Relaxed crystal structures

Ca3Ag4Al7 (C2/m), relaxed in r2SCAN:
{"group": "C2/m", "cell": {"a": 15.996, "b": 4.394, "c": 9.703, "beta": 124.97}, "sites": [["Ca", "2a", 0, 0, 0], ["Ca", "4i", 0.3041, 0, 0.3078], ["Ag", "4i", 0.1212, 0, 0.8398], ["Ag", "4i", 0.3382, 0, 0.7129], ["Al", "2c", 0, 0, 0.5], ["Al", "4i", 0.138, 0, 0.4143], ["Al", "4i", 0.3232, 0, 0.9778], ["Al", "4i", 0.4987, 0, 0.6999]]}

Ca3AgSn3 (C2/m), relaxed in r2SCAN:
{"group": "C2/m", "cell": {"a": 11.382, "b": 4.752, "c": 15.378, "beta": 109.51}, "sites": [["Ca", "4i", 0.041, 0, 0.3859], ["Ca", "4i", 0.0969, 0, 0.9199], ["Ca", "4i", 0.2376, 0, 0.2296], ["Ag", "4i", 0.2559, 0, 0.6085], ["Sn", "4i", 0.3682, 0, 0.4535], ["Sn", "4i", 0.3836, 0, 0.9239], ["Sn", "4i", 0.4723, 0, 0.7658]]}

Ca3AgSn3 (Imm2), relaxed in r2SCAN:
{"group": "Imm2", "cell": {"a": 4.576, "b": 4.517, "c": 19.783}, "sites": [["Ca", "2b", 0, 0.5, 0], ["Ca", "2a", 0, 0, 0.1893], ["Ca", "2a", 0, 0, 0.8214], ["Ag", "2b", 0, 0.5, 0.4327], ["Sn", "2b", 0, 0.5, 0.566], ["Sn", "2a", 0, 0, 0.3559], ["Sn", "2a", 0, 0, 0.6562]]}

Ag3ZnIn (P-1), relaxed in r2SCAN:
{"group": "P-1", "cell": {"a": 5.176, "b": 5.189, "c": 7.434, "alpha": 76.24, "beta": 75.7, "gamma": 68.2}, "sites": [["Ag", "2i", 0.0294, 0.2676, 0.3977], ["Ag", "2i", 0.2851, 0.2819, 0.0081], ["Ag", "2i", 0.4611, 0.222, 0.6172], ["Zn", "2i", 0.4041, 0.7083, 0.7541], ["In", "2i", 0.1076, 0.7959, 0.1843]]}

Ag3ZnIn (P21/m), relaxed in r2SCAN:
{"group": "P2_1/m", "cell": {"a": 5.133, "b": 4.702, "c": 7.749, "beta": 109.3}, "sites": [["In", "2e", 0.2547, 0.25, 0.1982], ["Ag", "2e", 0.6646, 0.25, 0.0044], ["Zn", "2e", 0.0874, 0.25, 0.7844], ["Ag", "2e", 0.4789, 0.25, 0.6066], ["Ag", "2e", 0.8692, 0.25, 0.4017]]}

K2AgAu (Cmcm), relaxed in r2SCAN:
{"group": "Cmcm", "cell": {"a": 9.671, "b": 8.652, "c": 5.758}, "sites": [["K", "8g", 0.1775, 0.3585, 0.25], ["Ag", "4a", 0, 0, 0], ["Au", "4c", 0, 0.7179, 0.25]]}

K2AgAu (Amm2), relaxed in r2SCAN:
{"group": "Amm2", "cell": {"a": 4.798, "b": 4.661, "c": 12.027}, "sites": [["K", "2a", 0, 0, 0.167], ["K", "2b", 0.5, 0, 0.8804], ["Ag", "2a", 0, 0, 0.4645], ["Au", "2b", 0.5, 0, 0.5869]]}
